Relaxed surfaces of ZrHf5S8 (Cm)

Miller indices refer to the conventional cell with roughly a = 12.5 Å, b = 7.2 Å, c = 7.2 Å, beta = 125.2°. A slab's termination, or an adsorbate's site, needn't be the most stable one. Unless it was free, the lattice is the bulk crystal's, which may come from another functional.

A (11-1) slab (10 Hf, 16 S and 2 Zr atoms), relaxed in RPBE with the first 14 atoms held:
28
Lattice="7.3534 0 0 0.0053 7.3506 0 0 0 22.9973" pbc="T T F"
Zr 3.541 3.676 10.068
S 1.823 1.795 10.184
S 5.65 1.895 10.211
Hf 0.245 3.84 10.204
S 5.568 5.464 10.235
S 2.056 5.706 10.21
Hf 0.045 7.199 10.301
Hf 1.745 5.495 12.697
S 0.244 0.164 12.778
S 0.017 3.645 12.784
S 3.816 3.731 12.818
Hf 5.759 5.682 12.819
S 3.722 7.288 12.825
Hf 5.582 1.653 12.928
S 3.606 0.142 7.134
S 3.787 3.804 7.374
S 0.036 3.65 7.485
S 0.076 0.102 7.575
Hf 5.373 1.878 7.786
Hf 1.998 1.981 7.793
Hf 1.898 5.422 7.827
Zr 7.266 0.007 15.191
Hf 3.855 0.079 15.231
Hf 3.729 3.523 15.24
S 1.986 5.518 15.43
S 5.507 5.467 15.537
S 5.643 1.922 15.565
S 2.056 1.72 15.928

A (11-1) slab with H added as an adsorbate (1 H, 10 Hf, 16 S and 2 Zr atoms), relaxed in RPBE with the first 14 atoms held:
29
Lattice="0.0053 7.3506 0 -7.3534 0 0 0 0 22.9973" pbc="T T F"
S -3.747 0.142 5.884
S -3.567 3.804 6.124
S -7.318 3.65 6.235
S -7.278 0.102 6.325
Hf -1.98 1.878 6.536
Hf -5.355 1.981 6.543
Hf -5.455 5.422 6.577
Zr -3.812 3.676 8.818
S -5.53 1.795 8.934
S -1.704 1.895 8.961
Hf -7.108 3.84 8.954
S -1.786 5.464 8.985
S -5.298 5.706 8.96
Hf -7.309 7.199 9.051
S -3.614 7.265 11.419
S -7.051 0.176 11.504
S -7.314 3.619 11.537
S -3.493 3.705 11.531
Hf -5.561 5.471 11.511
Hf -1.546 5.682 11.589
Hf -1.736 1.609 11.76
Hf -3.579 7.316 13.877
Zr -0.088 7.302 13.917
S -5.442 5.459 14.144
Hf -3.754 3.445 14.225
S -1.873 5.434 14.21
S -1.814 1.802 14.353
S -5.398 1.6 14.589
H -3.595 3.784 16.031
